Relaxed surfaces of N2CeBa2 (R-3m)

Miller indices refer to the conventional cell with roughly a = 3.7 Å, c = 31.8 Å. A slab's termination, or an adsorbate's site, needn't be the most stable one. Unless it was free, the lattice is the bulk crystal's, which may come from another functional.

A (01-12) slab (32 Ba, 16 Ce and 32 N atoms, net moment 1.4 μB), relaxed in r2SCAN+rVV10:
80
Lattice="10.5804 0 0 0 14.9145 0 0 0 28.5976" pbc="T T F"
Ba 2.693 0.102 7.689
Ba 2.693 7.559 7.689
Ba 2.845 3.829 7.788
Ba 2.845 11.286 7.788
N 1.898 1.96 9.191
N 1.908 5.7 9.199
N 1.898 9.418 9.191
N 1.908 13.157 9.199
Ce 10.334 1.914 9.875
Ce 10.343 5.633 9.875
Ce 10.334 9.371 9.875
Ce 10.343 13.091 9.875
N 8.99 0.036 10.43
N 8.966 3.762 10.435
N 8.99 7.494 10.43
N 8.966 11.219 10.435
Ba 6.99 1.904 10.505
Ba 7.003 5.645 10.475
Ba 6.99 9.361 10.505
Ba 7.003 13.102 10.475
Ba 2.466 0.046 11.257
Ba 2.44 3.771 11.31
Ba 2.466 7.503 11.257
Ba 2.44 11.228 11.31
N 0.389 1.923 12.068
N 0.394 5.643 12.067
N 0.389 9.38 12.068
N 0.394 13.1 12.067
Ce 9.43 0.033 12.788
Ce 9.42 3.764 12.789
Ce 9.43 7.49 12.788
Ce 9.42 11.221 12.789
N 7.854 1.927 13.276
N 7.865 5.658 13.284
N 7.854 9.385 13.276
N 7.865 13.115 13.284
Ba 5.934 0.073 13.896
Ba 5.935 3.806 13.882
Ba 5.934 7.53 13.896
Ba 5.935 11.263 13.882
Ba 1.398 1.871 14.674
Ba 1.396 5.603 14.673
Ba 1.398 9.328 14.674
Ba 1.396 13.061 14.673
N 10.051 0.021 15.283
N 10.054 3.745 15.283
N 10.051 7.478 15.283
N 10.054 11.203 15.283
Ce 8.49 1.914 15.773
Ce 8.484 5.643 15.775
Ce 8.49 9.371 15.773
Ce 8.484 13.1 15.775
N 6.937 0.03 16.496
N 6.942 3.759 16.495
N 6.937 7.487 16.496
N 6.942 11.216 16.495
Ba 4.886 1.91 17.268
Ba 4.873 5.629 17.292
Ba 4.886 9.367 17.268
Ba 4.873 13.087 17.292
Ba 0.334 0.034 18.078
N 8.942 1.913 18.128
Ba 0.338 3.771 18.067
N 8.928 5.642 18.132
Ba 0.334 7.491 18.078
N 8.942 9.37 18.128
Ba 0.338 11.228 18.067
N 8.928 13.1 18.132
Ce 7.569 0.042 18.686
Ce 7.578 3.764 18.688
Ce 7.569 7.5 18.686
Ce 7.578 11.222 18.688
N 5.434 3.716 19.371
N 5.421 7.439 19.363
N 5.434 11.173 19.371
N 5.421 14.896 19.363
Ba 4.509 1.848 20.793
Ba 4.509 9.306 20.793
Ba 4.605 5.578 20.851
Ba 4.605 13.035 20.851

A (0001) slab (8 Ba, 4 Ce and 8 N atoms), relaxed in r2SCAN+rVV10:
20
Lattice="6.4726 0 0 0 7.4572 0 0 0 21.7688" pbc="T T F"
Ba 2.504 1.874 7.916
Ba 5.74 3.719 7.916
Ba 2.504 5.602 7.916
Ba 5.74 7.448 7.916
N 1.418 0.007 9.516
N 4.654 1.857 9.516
N 1.418 3.736 9.516
N 4.654 5.586 9.516
Ce 3.579 0.007 10.884
Ce 0.343 1.857 10.884
Ce 3.579 3.736 10.884
Ce 0.343 5.586 10.884
N 5.74 0.007 12.253
N 2.503 1.857 12.253
N 5.74 3.736 12.253
N 2.503 5.586 12.253
Ba 4.654 1.874 13.853
Ba 1.418 3.719 13.853
Ba 4.654 5.602 13.853
Ba 1.418 7.448 13.853

A (0 1 -1 11) slab (40 Ba, 20 Ce and 40 N atoms, net moment 4.4 μB), relaxed in r2SCAN+rVV10:
100
Lattice="7.4572 0 0 0 31.0454 0 0 0 26.029" pbc="T T F"
Ba 2.773 13.598 7.843
Ba 6.5 13.596 7.849
Ba 2.821 29.119 7.849
Ba 6.549 29.12 7.843
N 0.909 15.209 8.736
N 4.636 15.209 8.734
N 0.955 30.732 8.736
N 4.686 30.731 8.734
Ce 6.549 1.32 9.048
Ba 6.531 4.858 9.031
Ce 2.772 16.843 9.048
Ba 2.791 20.381 9.031
Ce 2.821 1.327 9.051
Ba 2.802 4.874 9.061
Ce 6.501 16.85 9.051
Ba 6.52 20.397 9.061
N 0.946 3.041 9.348
N 4.67 3.041 9.344
N 0.918 18.564 9.348
N 4.651 18.563 9.344
Ba 0.907 10.888 9.974
Ba 4.633 10.886 9.972
Ba 0.957 26.41 9.974
Ba 4.689 26.409 9.972
N 2.771 12.777 10.535
N 6.498 12.78 10.535
N 2.823 28.303 10.535
N 6.551 28.299 10.535
Ce 0.906 14.408 10.975
Ce 4.635 14.406 10.975
Ce 0.958 29.93 10.975
Ce 4.686 29.928 10.975
N 2.82 0.67 11.245
N 6.551 0.669 11.244
N 2.771 16.191 11.244
N 6.502 16.193 11.245
Ba 0.941 2.616 11.895
Ba 4.68 2.618 11.893
Ba 0.923 18.139 11.895
Ba 4.642 18.14 11.893
Ba 2.764 8.391 12.118
Ba 6.486 8.386 12.12
Ba 2.835 23.909 12.12
Ba 6.557 23.913 12.118
N 0.894 10.3 12.639
N 4.622 10.311 12.65
N 0.971 25.823 12.639
N 4.7 25.834 12.65
Ce 2.768 11.986 13.014
Ce 6.494 11.986 13.014
Ce 2.828 27.509 13.014
Ce 6.554 27.509 13.014
N 0.894 13.673 13.39
N 4.622 13.662 13.379
N 0.971 29.195 13.39
N 4.7 29.184 13.379
Ba 2.835 0.064 13.909
Ba 6.557 0.059 13.91
Ba 2.764 15.582 13.91
Ba 6.486 15.587 13.909
Ba 0.923 5.834 14.134
Ba 4.642 5.832 14.136
Ba 0.941 21.357 14.134
Ba 4.68 21.355 14.136
N 2.771 7.781 14.785
N 6.502 7.78 14.784
N 2.82 23.302 14.784
N 6.551 23.304 14.785
Ce 0.906 9.565 15.054
Ce 4.635 9.567 15.054
Ce 0.958 25.088 15.054
Ce 4.686 25.09 15.054
N 2.771 11.196 15.493
N 6.498 11.192 15.493
N 2.823 26.715 15.493
N 6.551 26.719 15.493
Ba 0.907 13.085 16.055
Ba 4.633 13.086 16.057
Ba 0.957 28.608 16.055
Ba 4.689 28.609 16.057
N 0.918 5.408 16.681
N 4.651 5.409 16.685
N 0.946 20.931 16.681
N 4.67 20.932 16.685
Ba 2.791 3.592 16.998
Ba 6.52 3.576 16.968
Ce 2.772 7.129 16.981
Ce 6.501 7.123 16.978
Ba 2.802 19.098 16.968
Ba 6.531 19.115 16.998
Ce 2.821 22.646 16.978
Ce 6.549 22.652 16.981
N 0.909 8.764 17.293
N 4.636 8.764 17.295
N 0.955 24.286 17.293
N 4.686 24.287 17.295
Ba 2.773 10.375 18.186
Ba 6.5 10.377 18.18
Ba 2.821 25.899 18.18
Ba 6.549 25.898 18.186

A (01-18) slab (24 Ba, 12 Ce and 24 N atoms), relaxed in r2SCAN+rVV10:
60
Lattice="7.4572 0 0 0 13.3043 0 0 0 28.8193" pbc="T T F"
Ba 0.011 2.312 7.748
Ba 3.74 2.311 7.746
Ba 0.004 8.653 7.761
Ba 3.733 8.653 7.761
N 1.875 0.589 8.347
N 5.603 0.589 8.347
N 1.87 10.432 8.324
N 5.599 10.432 8.324
Ce 0.003 12.101 8.348
Ce 3.731 12.101 8.348
Ba 1.868 6.394 10.364
Ba 5.597 6.394 10.364
N 0.004 8.372 10.516
N 3.733 8.372 10.516
N 0.003 11.867 10.618
N 3.732 11.867 10.618
Ce 1.868 10.041 10.674
Ce 5.596 10.041 10.674
Ba 1.862 0.604 10.917
Ba 5.59 0.604 10.917
Ba 3.724 4.403 12.94
Ba 7.453 4.403 12.94
N 1.865 6.337 13.132
N 5.593 6.337 13.132
N 1.875 9.761 13.148
N 5.604 9.761 13.147
Ce 0.004 8.029 13.156
Ce 3.732 8.029 13.156
Ba 0.009 11.722 13.351
Ba 3.738 11.722 13.351
Ba 1.855 2.347 15.469
Ba 5.584 2.347 15.468
N 3.718 4.307 15.672
N 7.446 4.307 15.672
Ce 1.86 6.039 15.663
Ce 5.589 6.039 15.663
N 0 7.732 15.688
N 3.728 7.732 15.688
Ba 1.868 9.665 15.879
Ba 5.597 9.665 15.879
Ba 0.003 0.16 17.903
Ba 3.731 0.16 17.903
Ce 3.725 4.028 18.145
Ce 7.454 4.027 18.145
N 1.861 2.202 18.201
N 5.59 2.202 18.201
N 1.86 5.697 18.303
N 5.589 5.697 18.304
Ba 3.725 7.674 18.455
Ba 7.453 7.674 18.455
N 3.719 0.175 20.472
N 7.447 0.176 20.472
Ce 1.862 1.967 20.471
Ce 5.59 1.967 20.471
N 3.723 3.636 20.495
N 7.451 3.636 20.495
Ba 1.86 5.415 21.058
Ba 5.589 5.415 21.058
Ba 1.853 11.756 21.071
Ba 5.582 11.757 21.073

A (0 1 -1 11) slab (40 Ba, 20 Ce and 40 N atoms), relaxed in r2SCAN+rVV10:
100
Lattice="7.4572 0 0 0 31.0454 0 0 0 28.2031" pbc="T T F"
Ba 1.874 13.711 7.942
Ba 5.602 13.711 7.942
N 0.01 15.297 8.861
N 3.739 15.297 8.861
Ba 1.862 20.467 9.122
Ba 5.59 20.467 9.122
Ce 1.902 16.936 9.16
Ce 5.631 16.937 9.16
N 3.722 18.653 9.452
N 7.451 18.653 9.452
Ba 1.87 26.474 9.956
Ba 5.599 26.474 9.956
Ba 0.006 11.023 10.053
Ba 3.735 11.023 10.053
N 1.876 12.892 10.639
N 5.605 12.892 10.639
N 0.004 28.164 10.763
N 3.733 28.164 10.763
Ba 1.86 2.324 10.958
Ba 5.589 2.324 10.958
Ce 1.897 29.812 11.007
Ce 5.626 29.812 11.007
Ce 0.013 14.5 11.092
Ce 3.742 14.5 11.092
N 3.721 0.51 11.268
N 7.449 0.51 11.268
N 1.904 16.302 11.373
N 5.633 16.302 11.373
Ba 0.046 18.227 12
Ba 3.775 18.227 12
Ba 1.857 8.477 12.111
Ba 5.586 8.477 12.111
Ba 0.004 23.895 12.22
Ba 3.732 23.895 12.22
N 3.726 10.348 12.707
N 7.455 10.348 12.707
N 1.876 25.821 12.652
N 5.605 25.821 12.652
Ce 0.009 27.473 13.033
Ce 3.737 27.473 13.033
Ce 1.867 12.029 13.109
Ce 5.596 12.029 13.109
N 1.9 29.25 13.241
N 5.628 29.25 13.241
N 3.728 13.747 13.497
N 7.456 13.747 13.497
Ba 0.045 0.133 13.82
Ba 3.773 0.133 13.82
Ba 1.865 15.652 14.041
Ba 5.594 15.652 14.041
Ba 3.728 5.923 14.162
Ba 7.456 5.923 14.162
Ba 1.82 21.442 14.383
Ba 5.548 21.442 14.383
N 1.865 7.828 14.706
N 5.594 7.829 14.706
N 3.693 23.371 14.962
N 7.422 23.371 14.962
Ce 3.726 9.546 15.095
Ce 7.454 9.546 15.095
Ce 1.856 25.148 15.17
Ce 5.584 25.148 15.171
N 1.867 11.227 15.496
N 5.595 11.227 15.496
N 3.716 26.8 15.551
N 7.445 26.8 15.551
Ba 1.861 28.725 15.983
Ba 5.589 28.725 15.983
Ba 0.007 13.098 16.092
Ba 3.736 13.098 16.092
Ba 1.818 3.349 16.203
Ba 5.547 3.349 16.203
N 3.689 5.274 16.83
N 7.417 5.274 16.83
N 1.872 21.065 16.935
N 5.601 21.065 16.935
Ce 1.851 7.075 17.111
Ce 5.58 7.075 17.111
Ba 0.004 19.251 17.245
Ba 3.733 19.251 17.245
Ce 3.696 22.809 17.196
Ce 7.424 22.809 17.196
N 1.86 24.457 17.441
N 5.589 24.457 17.441
N 3.717 8.683 17.564
N 7.445 8.683 17.564
Ba 1.858 10.552 18.15
Ba 5.587 10.552 18.15
Ba 3.723 26.146 18.247
Ba 7.451 26.146 18.247
N 1.871 2.922 18.751
N 5.599 2.922 18.751
Ce 3.691 4.639 19.043
Ce 7.419 4.639 19.043
Ba 0.003 1.108 19.081
Ba 3.731 1.109 19.081
N 1.854 6.279 19.342
N 5.583 6.278 19.342
Ba 3.719 7.865 20.261
Ba 7.448 7.865 20.261

A (01-15) slab (32 Ba, 16 Ce and 32 N atoms), relaxed in r2SCAN+rVV10:
80
Lattice="7.4572 0 0 0 23.1517 0 0 0 25.8284" pbc="T T F"
Ba 3.677 3.483 7.588
Ba 7.405 3.483 7.588
Ba 1.916 15.059 7.588
Ba 5.645 15.059 7.588
N 1.811 1.901 8.515
N 5.539 1.901 8.515
N 0.054 13.477 8.515
N 3.782 13.477 8.515
Ce 0.02 0.171 8.847
Ce 3.748 0.171 8.847
Ce 1.845 11.746 8.847
Ce 5.573 11.746 8.847
Ba 1.874 8.254 8.878
Ba 5.603 8.254 8.878
Ba 3.719 19.83 8.878
Ba 7.447 19.83 8.878
N 0.013 10.132 9.169
N 3.741 10.132 9.169
N 1.852 21.707 9.169
N 5.58 21.707 9.169
Ba 1.881 2.433 11.027
Ba 5.609 2.433 11.027
Ba 3.712 14.009 11.027
Ba 7.441 14.009 11.027
N 0.016 0.376 11.135
N 3.745 0.376 11.135
N 1.848 11.952 11.135
N 5.577 11.952 11.135
Ce 0.005 10.22 11.519
Ce 3.733 10.22 11.519
Ce 1.86 21.796 11.519
Ce 5.588 21.796 11.519
N 1.855 8.544 11.72
N 5.584 8.544 11.72
N 0.009 20.119 11.72
N 3.737 20.119 11.72
Ba 3.722 6.596 11.905
Ba 7.451 6.596 11.905
Ba 1.871 18.172 11.905
Ba 5.599 18.172 11.905
Ba 3.722 0.764 13.923
Ba 7.451 0.764 13.923
Ba 1.871 12.34 13.923
Ba 5.599 12.34 13.923
N 0.009 10.393 14.108
N 3.737 10.393 14.108
N 1.855 21.969 14.108
N 5.584 21.969 14.108
Ce 1.86 8.716 14.31
Ce 5.588 8.716 14.31
Ce 0.005 20.292 14.31
Ce 3.733 20.292 14.31
N 0.016 6.984 14.693
N 3.745 6.984 14.693
N 1.848 18.56 14.693
N 5.577 18.56 14.693
Ba 1.881 4.928 14.802
Ba 5.609 4.928 14.802
Ba 3.712 16.504 14.802
Ba 7.441 16.504 14.802
N 1.852 8.805 16.66
N 5.58 8.805 16.66
N 0.013 20.381 16.66
N 3.741 20.381 16.66
Ce 0.02 7.19 16.982
Ce 3.748 7.19 16.982
Ba 3.719 10.682 16.951
Ba 7.447 10.682 16.951
Ce 1.845 18.766 16.982
Ce 5.573 18.766 16.982
Ba 1.874 22.258 16.951
Ba 5.603 22.258 16.951
N 1.811 5.46 17.313
N 5.539 5.46 17.313
N 0.054 17.036 17.313
N 3.782 17.036 17.313
Ba 3.677 3.877 18.24
Ba 7.405 3.877 18.24
Ba 1.916 15.453 18.24
Ba 5.645 15.453 18.24

A (10-11) slab (32 Ba, 16 Ce and 32 N atoms), relaxed in r2SCAN+rVV10 with the first 28 atoms held:
80
Lattice="7.4572 0 0 0 21.0557 0 0 0 28.6223" pbc="T T F"
N 1.876 9.793 12.356
N 5.604 9.793 12.356
N 3.717 20.321 12.356
N 7.446 20.321 12.356
N 1.876 2.069 13.061
N 5.604 2.069 13.061
N 3.717 12.597 13.061
N 7.446 12.597 13.061
Ba 0.012 8.312 13.645
Ba 3.741 8.312 13.645
Ba 1.852 18.84 13.645
Ba 5.581 18.84 13.645
Ce 3.726 0.889 14.311
Ce 7.454 0.889 14.311
Ce 1.867 11.417 14.311
Ce 5.596 11.417 14.311
Ba 1.852 3.995 14.977
Ba 5.581 3.995 14.977
Ba 0.012 14.523 14.977
Ba 3.741 14.523 14.977
N 3.717 10.238 15.561
N 7.446 10.238 15.561
N 1.876 20.766 15.561
N 5.604 20.766 15.561
N 3.717 2.514 16.267
N 7.446 2.514 16.267
N 1.876 13.042 16.267
N 5.604 13.042 16.267
Ba 7.425 0.191 7.918
Ba 1.896 10.719 7.918
Ce 3.687 0.001 8.251
Ce 5.634 10.529 8.251
Ba 1.956 3.173 8.519
Ba 7.366 13.701 8.519
N 3.887 9.54 9.249
N 5.435 20.068 9.249
N 7.31 9.458 9.274
N 2.012 19.985 9.274
N 3.577 1.51 9.879
N 5.745 12.038 9.879
N 0.267 1.638 10.005
N 1.598 12.166 10.005
Ba 1.867 7.903 10.075
Ba 7.455 18.43 10.075
Ba 5.569 7.723 10.254
Ba 3.752 18.251 10.254
Ce 1.847 0.45 11.188
Ce 5.606 0.474 11.184
Ce 0.017 10.978 11.188
Ce 3.716 11.002 11.184
Ba 3.784 3.535 11.679
Ba 7.455 3.59 11.676
Ba 1.867 14.118 11.676
Ba 5.538 14.063 11.679
Ba 5.595 8.717 16.946
Ba 1.809 8.772 16.943
Ba 3.726 19.245 16.946
Ba 0.055 19.3 16.943
Ce 1.877 1.305 17.438
Ce 5.576 1.329 17.434
Ce 7.445 11.833 17.438
Ce 3.746 11.857 17.434
Ba 0.024 4.584 18.368
Ba 1.841 15.112 18.368
Ba 3.726 4.404 18.548
Ba 5.595 14.932 18.548
N 3.995 0.141 18.617
N 5.326 10.669 18.617
N 7.306 0.269 18.743
N 2.016 10.797 18.743
N 5.74 2.849 19.348
N 3.581 13.377 19.348
N 1.706 2.767 19.373
N 0.158 13.294 19.373
Ba 3.637 9.134 20.104
Ba 5.684 19.662 20.104
Ce 7.416 1.778 20.372
Ce 1.906 12.306 20.372
Ba 3.696 1.588 20.705
Ba 5.625 12.116 20.705

A (10-11) slab (32 Ba, 16 Ce and 32 N atoms, net moment 0.6 μB), relaxed in r2SCAN+rVV10 with the first 32 atoms held:
80
Lattice="7.4572 0 0 0 21.0557 0 0 0 27.9565" pbc="T T F"
Ba 0.012 3.55 11.771
Ba 3.741 3.55 11.771
Ba 1.852 14.078 11.771
Ba 5.581 14.078 11.771
N 1.876 9.793 12.356
N 5.604 9.793 12.356
N 3.717 20.321 12.356
N 7.446 20.321 12.356
N 1.876 2.069 13.061
N 5.604 2.069 13.061
N 3.717 12.597 13.061
N 7.446 12.597 13.061
Ba 0.012 8.312 13.645
Ba 3.741 8.312 13.645
Ba 1.852 18.84 13.645
Ba 5.581 18.84 13.645
Ce 3.726 0.889 14.311
Ce 7.454 0.889 14.311
Ce 1.867 11.417 14.311
Ce 5.596 11.417 14.311
Ba 1.852 3.995 14.977
Ba 5.581 3.995 14.977
Ba 0.012 14.523 14.977
Ba 3.741 14.523 14.977
N 3.717 10.238 15.561
N 7.446 10.238 15.561
N 1.876 20.766 15.561
N 5.604 20.766 15.561
N 3.717 2.514 16.267
N 7.446 2.514 16.267
N 1.876 13.042 16.267
N 5.604 13.042 16.267
Ce 3.728 0 8.186
Ce 1.864 10.523 8.183
Ce 5.594 10.528 8.186
Ce 0 21.051 8.183
Ba 1.857 3.134 8.387
Ba 5.598 3.125 8.374
Ba 0.007 13.662 8.387
Ba 3.723 13.653 8.374
N 0.001 9.537 9.192
N 3.733 9.541 9.183
N 1.863 20.065 9.192
N 5.589 20.069 9.183
N 0.009 1.599 9.742
N 3.738 1.603 9.749
N 1.855 12.127 9.742
N 5.584 12.13 9.749
Ba 1.852 7.75 10.202
Ba 5.604 7.745 10.194
Ba 0.012 18.277 10.202
Ba 3.717 18.273 10.194
Ce 1.862 0.449 11.204
Ce 5.59 0.446 11.202
Ce 0.002 10.977 11.204
Ce 3.731 10.974 11.202
Ce 1.861 1.39 17.349
Ce 5.586 1.394 17.348
Ba 5.591 8.833 17.349
Ce 0.004 11.918 17.349
Ce 3.736 11.922 17.348
Ba 3.731 19.361 17.349
Ba 1.868 8.837 17.358
Ba 7.454 19.364 17.358
N 3.726 10.22 18.739
N 7.451 10.215 18.74
N 1.871 20.743 18.74
N 5.595 20.748 18.739
Ba 3.722 4.312 18.842
Ba 7.451 4.317 18.807
Ba 1.87 14.845 18.807
Ba 5.6 14.84 18.842
N 1.854 2.674 19.201
N 5.593 2.677 19.201
N 0.011 13.201 19.201
N 3.728 13.205 19.201
Ba 0 0.802 20.313
Ba 3.728 0.775 20.312
Ba 1.864 11.33 20.313
Ba 5.593 11.303 20.312
